Relaxed structures from a DFT study of a free-standing (-111) film of 2 cation layers cut from monoclinic (P21/c) ZrO2; bare

They can include metastable forms, forms that only their symmetry keeps from distorting, and reference structures, such as a clean host or a free molecule. Many lattices were held, and may come from another functional. Learned potentials proposed many of the starting structures, and made any amorphous part.

A film (16 O and 8 Zr atoms), relaxed in r2SCAN+rVV10:
24
Lattice="6.7597 0 0 3.2553 6.5656 0 0 0 19.6" pbc="T T F"
O 8.55 4.323 6.998
O 5.545 3.509 7.409
O 0.287 0.118 7.517
O 3.392 2.349 7.927
Zr 3.552 4.468 7.858
Zr 5.4 1.534 8.13
O 7.259 6.504 8.1
Zr 2.065 0.866 8.428
Zr 7.161 4.424 8.412
O 7.333 2.271 8.933
O 5.168 5.393 9.142
O 2.371 4.675 9.5
O 5.118 1.781 10.1
O 2.321 1.063 10.458
O 6.916 4.186 10.667
Zr 7.088 2.032 11.188
Zr 5.425 5.59 11.172
Zr 8.85 4.924 11.47
O 3.486 6.518 11.5
Zr 3.936 1.989 11.742
O 4.097 4.107 11.673
O 7.203 6.338 12.083
O 1.944 2.948 12.191
O 5.699 2.133 12.602
